Relaxed structures: Fddd Sc2S3(001) on Fd-3m MgSc2S4(110)

2 cells of Sc2S3(001) on 1 of MgSc2S4(110), with [100] along [1-10]; the film is strained by +2.4% and +1.8% in the plane and −0.8% along its normal. The learned potential PET-MAD placed the film on the substrate, for up to three pairs of terminations. DFT then relaxed up to 6 Å on each side of the interface, with the rest of the substrate held and the rest of the film rigid, and the same atoms of each slab alone.

The interface (10 Mg, 88 S and 52 Sc atoms), relaxed in r2SCAN+rVV10:
150
Lattice="7.5195 0 0 0 10.6342 0 0 0 56" pbc="T T F"
S 3.776 6.367 7.604
S 3.757 1.553 7.941
Sc 3.76 4.106 8.124
Mg 3.76 7.926 9.434
S 1.918 3.827 9.736
S 5.599 3.829 9.742
S 1.801 9.395 9.68
S 5.714 9.401 9.685
Sc 2.06 1.17 9.782
Sc 5.458 1.175 9.782
Mg -0.001 5.178 10.008
S 0.001 1.29 11.334
Sc 0 9.346 11.447
S 3.757 1.477 11.555
Sc 3.76 4.069 11.634
S 3.759 6.582 11.656
S 7.518 6.778 11.694
Mg 3.76 0 13.444
Mg 0 2.659 13.444
S 1.991 4.066 13.444
S 5.529 4.066 13.444
Sc 1.88 6.646 13.444
Sc 5.64 6.646 13.444
S 1.769 9.226 13.444
S 5.751 9.226 13.444
S 3.76 6.568 15.213
S 0 6.725 15.213
Sc 3.76 3.988 15.324
Sc 0 9.305 15.324
S 0 1.251 15.435
S 3.76 1.408 15.435
Sc 1.88 1.329 17.204
Sc 5.64 1.329 17.204
S 1.991 3.909 17.204
S 5.529 3.909 17.204
Mg 0 5.317 17.204
Mg 3.76 7.976 17.204
S 1.769 9.383 17.204
S 5.751 9.383 17.204
S 0 1.251 18.973
S 3.76 1.408 18.973
Sc 3.76 3.988 19.084
Sc 0 9.305 19.084
S 3.76 6.568 19.195
S 0 6.725 19.195
Mg 3.762 10.515 20.866
Mg 0.001 2.642 20.952
S 1.989 4.081 20.986
S 5.542 4.089 20.974
Sc 1.887 6.679 20.956
Sc 5.634 6.684 20.955
S 1.734 9.226 20.965
S 5.792 9.228 20.972
S 3.763 6.606 22.734
S 0.001 6.752 22.726
S 3.78 1.451 22.753
Sc 3.776 4.08 22.845
S 7.492 1.299 23.023
Sc 0.009 9.325 22.979
Mg 0.015 4.92 24.203
Sc 2.048 1.229 24.477
Sc 5.442 1.173 24.569
S 5.557 3.74 24.717
S 2.033 3.833 24.748
S 5.791 9.43 24.747
S 1.787 9.46 24.712
Mg 3.784 8.083 24.791
S 3.691 1.374 26.42
Sc 3.849 4.032 26.644
S 4.045 6.462 26.554
S 2.076 3.779 28.471
S 5.679 4.02 28.456
Sc 5.559 6.654 28.516
S 5.779 9.12 28.515
S 2.033 9.366 28.507
Sc 2.23 1.181 28.579
S 0.26 1.264 30.163
Sc 0.121 3.924 30.152
S 0.024 6.552 30.156
Sc 0.143 9.22 30.169
Sc 3.905 9.223 30.208
S 3.912 1.287 30.334
Sc 3.892 3.929 30.347
S 3.895 6.546 30.336
S 1.928 3.829 31.991
S 5.855 3.996 31.994
S 5.742 9.143 32.029
S 2.066 9.318 32.03
Sc 1.999 1.227 32.09
Sc 5.803 6.599 32.077
S 3.83 1.181 33.931
S 0.21 1.328 33.932
Sc 0.141 3.912 33.87
S 0.07 6.498 33.931
S 3.969 6.645 33.932
Sc 3.901 9.229 33.87
Sc 5.779 1.254 35.629
Sc 2.02 6.571 35.629
S 1.94 3.913 35.696
S 5.863 3.91 35.696
S 2.103 9.227 35.696
S 5.7 9.23 35.696
Sc 2.019 1.253 35.761
Sc 5.779 6.57 35.761
S 3.971 1.181 37.461
S 0.065 1.33 37.459
Sc 0.141 3.915 37.52
S 0.212 6.498 37.461
S 3.824 6.647 37.459
Sc 3.901 9.232 37.52
Sc 5.781 1.254 39.341
Sc 2.021 6.571 39.341
S 5.854 3.838 39.403
S 1.944 3.99 39.403
S 2.094 9.155 39.403
S 5.703 9.307 39.403
Sc 3.899 3.91 41.098
Sc 0.14 9.227 41.098
S 0.062 1.254 41.166
S 3.982 1.252 41.168
Sc 0.14 3.912 41.235
S 0.223 6.569 41.168
S 3.822 6.571 41.166
Sc 3.899 9.229 41.235
S 5.707 3.839 42.93
S 2.089 3.986 42.932
S 1.947 9.156 42.93
S 5.849 9.303 42.932
Sc 5.782 1.253 42.99
Sc 2.023 6.57 42.99
Sc 3.899 3.911 44.743
Sc 0.14 9.229 44.743
S 0.078 1.164 44.867
S 3.961 1.346 44.866
S 3.838 6.481 44.867
S 0.201 6.663 44.866
S 2.042 3.892 46.581
S 5.755 3.929 46.58
S 1.995 9.247 46.58
S 5.801 9.209 46.581
Sc 2.019 1.254 46.672
Sc 5.776 1.254 46.717
Sc 2.016 6.571 46.717
Sc 5.778 6.572 46.672
Sc 3.898 3.913 48.157
Sc 0.139 9.23 48.157
S 0.157 1.039 48.418
S 3.877 1.468 48.421
S 3.917 6.356 48.418
S 0.117 6.785 48.421

The strained slab of Fddd Sc2S3(001) alone (48 S and 32 Sc atoms), relaxed in r2SCAN+rVV10:
80
Lattice="7.5195 0 0 0 10.6342 0 0 0 33.6" pbc="T T F"
S 2.049 3.71 6.816
S 5.767 4.128 6.816
S 5.809 9.027 6.816
S 2.007 9.445 6.816
Sc 2.028 1.261 7.066
Sc 5.788 6.578 7.066
Sc 0.149 3.919 8.514
Sc 3.908 9.236 8.514
Sc 3.909 3.92 8.566
Sc 0.149 9.237 8.566
S 0.179 1.242 8.651
S 3.877 1.278 8.651
S 0.118 6.595 8.651
S 3.939 6.559 8.651
S 1.966 3.833 10.367
S 5.851 4.006 10.367
S 5.726 9.15 10.367
S 2.091 9.323 10.367
Sc 2.029 1.261 10.496
Sc 5.789 6.578 10.496
Sc 0.15 3.92 12.239
Sc 3.91 9.237 12.239
S 3.838 1.189 12.3
S 0.218 1.336 12.301
S 0.079 6.506 12.3
S 3.978 6.653 12.301
Sc 5.788 1.262 13.998
Sc 2.028 6.58 13.998
Sc 2.028 1.262 14.13
S 1.949 3.921 14.065
S 5.872 3.918 14.065
Sc 5.787 6.579 14.13
S 2.112 9.236 14.065
S 5.709 9.238 14.065
S 3.98 1.189 15.83
S 0.073 1.339 15.828
S 0.221 6.506 15.83
S 3.833 6.656 15.828
Sc 0.15 3.923 15.889
Sc 3.91 9.24 15.889
Sc 5.79 1.262 17.71
Sc 2.03 6.579 17.71
S 5.863 3.846 17.772
S 1.952 3.998 17.772
S 2.103 9.163 17.772
S 5.712 9.315 17.772
S 0.071 1.262 19.534
S 3.991 1.26 19.537
Sc 3.908 3.919 19.467
S 0.231 6.577 19.537
S 3.83 6.579 19.534
Sc 0.148 9.236 19.467
Sc 0.148 3.921 19.604
Sc 3.908 9.238 19.604
S 5.716 3.847 21.299
S 2.098 3.994 21.301
S 1.956 9.164 21.299
S 5.857 9.311 21.301
Sc 5.791 1.261 21.359
Sc 2.031 6.578 21.359
Sc 3.908 3.92 23.112
Sc 0.148 9.237 23.112
S 0.087 1.172 23.236
S 3.969 1.354 23.235
S 3.847 6.489 23.236
S 0.209 6.671 23.235
S 2.051 3.9 24.949
S 5.763 3.938 24.949
S 5.81 9.217 24.949
S 2.004 9.255 24.949
Sc 2.027 1.263 25.04
Sc 5.787 6.58 25.04
Sc 5.785 1.262 25.086
Sc 2.025 6.579 25.086
Sc 3.907 3.921 26.526
Sc 0.147 9.238 26.526
S 0.166 1.047 26.787
S 3.886 1.476 26.79
S 3.926 6.364 26.787
S 0.126 6.793 26.79
